Relaxed crystal structures

OsOF5 (Pnma), relaxed in r2SCAN+rVV10:
{"group": "Pnma", "cell": {"a": 9.075, "b": 8.363, "c": 4.816}, "sites": [["Os", "4c", 0.1148, 0.25, 0.0579], ["O", "4c", 0.0037, 0.25, 0.7836], ["F", "4c", 0.235, 0.25, 0.3767], ["F", "8d", 0.0112, 0.0935, 0.2485], ["F", "8d", 0.2422, 0.0951, 0.9282]]}

VOF (Pmn21), relaxed in r2SCAN+rVV10:
{"group": "Pmn2_1", "cell": {"a": 3.071, "b": 4.563, "c": 4.611}, "sites": [["V", "2a", 0, 0.2882, 0], ["O", "2a", 0, 0.5478, 0.3089], ["F", "2a", 0, 0.9514, 0.6992]]}

MnOF (P41212), relaxed in r2SCAN+rVV10:
{"group": "P4_12_12", "cell": {"a": 4.526, "c": 6.16}, "sites": [["Mn", "4a", 0.03, 0.03, 0], ["O", "4a", 0.3238, 0.3238, 0], ["F", "4a", 0.7282, 0.7282, 0]]}

VOF (P41212), relaxed in r2SCAN+rVV10:
{"group": "P4_12_12", "cell": {"a": 4.612, "c": 6.1}, "sites": [["V", "4a", 0.0299, 0.0299, 0], ["O", "4a", 0.3173, 0.3173, 0], ["F", "4a", 0.7092, 0.7092, 0]]}

Cr3O4F2 (P42/mnm), relaxed in r2SCAN+rVV10:
{"group": "P4_2/mnm", "cell": {"a": 4.451, "c": 9.039}, "sites": [["Cr", "2a", 0, 0, 0], ["Cr", "4e", 0, 0, 0.3167], ["F", "4f", 0.3067, 0.3067, 0], ["O", "8j", 0.3023, 0.3023, 0.3367]]}

Mn2O3F (Cmcm), relaxed in r2SCAN+rVV10:
{"group": "Cmcm", "cell": {"a": 6.198, "b": 6.452, "c": 5.843}, "sites": [["Mn", "4a", 0, 0, 0], ["Mn", "4c", 0, 0.4749, 0.25], ["O", "4c", 0, 0.1875, 0.25], ["O", "8e", 0.3077, 0, 0], ["F", "4c", 0, 0.7733, 0.25]]}

Mn2O3F (Amm2), relaxed in r2SCAN+rVV10:
{"group": "Amm2", "cell": {"a": 2.874, "b": 6.157, "c": 6.831}, "sites": [["Mn", "2a", 0, 0, 0], ["Mn", "2b", 0.5, 0, 0.4693], ["O", "2a", 0, 0, 0.3001], ["F", "2a", 0, 0, 0.6687], ["O", "4e", 0.5, 0.1986, -0.0144]]}

MnOF (I41/a), relaxed in r2SCAN:
{"group": "I4_1/a", "origin": 1, "cell": {"a": 9.672, "c": 5.821}, "sites": [["Mn", "16f", 0.0088, 0.236, 0.8916], ["O", "16f", 0.0897, 0.3407, 0.1174], ["F", "16f", 0.0918, 0.3409, 0.6289]]}

V2OF3 (Cmcm), relaxed in r2SCAN:
{"group": "Cmcm", "cell": {"a": 6.765, "b": 6.516, "c": 6.28}, "sites": [["V", "4a", 0, 0, 0], ["V", "4c", 0, 0.4713, 0.25], ["O", "4c", 0, 0.1831, 0.25], ["F", "8e", 0.3052, 0, 0], ["F", "4c", 0, 0.7893, 0.25]]}

V3O2F4 (C2), relaxed in r2SCAN+rVV10:
{"group": "C2", "cell": {"a": 6.544, "b": 6.547, "c": 9.39, "beta": 90.12}, "sites": [["V", "2a", 0, 0, 0], ["V", "4c", 0.0067, 0.0281, 0.3249], ["V", "2b", 0, 0.4896, 0.5], ["V", "4c", 0.4717, 0.995, 0.1749], ["O", "4c", 0.1849, 0.0053, 0.1647], ["O", "4c", -0.0065, 0.3146, 0.3346], ["F", "4c", 0.7897, 0.0104, 0.1646], ["F", "4c", 0.1935, 0.0103, 0.5009], ["F", "4c", -0.0124, 0.7103, 0.3363], ["F", "2a", 0, 0.3075, 0], ["F", "2a", 0, 0.6921, 0]]}

V3O2F4 (P41212), relaxed in r2SCAN+rVV10:
{"group": "P4_12_12", "cell": {"a": 4.627, "c": 18.792}, "sites": [["V", "4a", 0.0125, 0.0125, 0], ["V", "8b", 0.033, 0.9807, 0.1625], ["O", "8b", 0.1926, 0.1815, 0.0826], ["F", "8b", 0.8021, 0.7811, 0.0819], ["F", "8b", 0.2022, 0.1849, 0.2503]]}

Cr3O2F4 (P41212), relaxed in r2SCAN+rVV10:
{"group": "P4_12_12", "cell": {"a": 4.617, "c": 18.563}, "sites": [["Cr", "4a", 0.008, 0.008, 0], ["Cr", "8b", 0.0276, 0.9756, 0.1629], ["O", "8b", 0.1893, 0.1755, 0.0821], ["F", "8b", 0.7947, 0.7805, 0.0803], ["F", "8b", 0.2078, 0.1818, 0.2507]]}

CrOF (P41212), relaxed in r2SCAN+rVV10:
{"group": "P4_12_12", "cell": {"a": 4.556, "c": 5.984}, "sites": [["Cr", "4a", 0.0231, 0.0231, 0], ["O", "4a", 0.312, 0.312, 0], ["F", "4a", 0.7016, 0.7016, 0]]}

Mn3OsO6 (R3), relaxed in r2SCAN+rVV10:
{"group": "R3", "cell": {"a": 5.124, "c": 13.941}, "sites": [["Os", "3a", 0, 0, 0.16], ["Mn", "3a", 0, 0, 0.3614], ["Mn", "3a", 0, 0, 0.6488], ["Mn", "3a", 0, 0, 0.8531], ["O", "9b", 0.3033, 0.0059, 0.2529], ["O", "9b", 0.3489, 0.3232, 0.0902]]}

V3O2F4 (Pmn21), relaxed in r2SCAN+rVV10:
{"group": "Pmn2_1", "cell": {"a": 9.392, "b": 4.595, "c": 4.659}, "sites": [["V", "2a", 0, 0.2618, 0.9875], ["V", "4b", 0.3249, 0.2825, 0.0216], ["O", "4b", 0.1651, 0.4459, 0.8228], ["F", "4b", 0.1638, 0.0448, 0.2123], ["F", "2a", 0, 0.5385, 0.3218], ["F", "2a", 0, 0.9405, 0.6942]]}

V3O2F4 (Pbcn), relaxed in r2SCAN+rVV10:
{"group": "Pbcn", "cell": {"a": 13.724, "b": 5.644, "c": 5.157}, "sites": [["V", "4c", 0, 0.1726, 0.25], ["V", "8d", 0.1584, 0.3669, 0.7184], ["O", "8d", 0.0911, 0.3862, 0.4001], ["F", "8d", 0.0763, 0.1163, 0.9082], ["F", "8d", 0.2535, 0.1216, 0.5546]]}
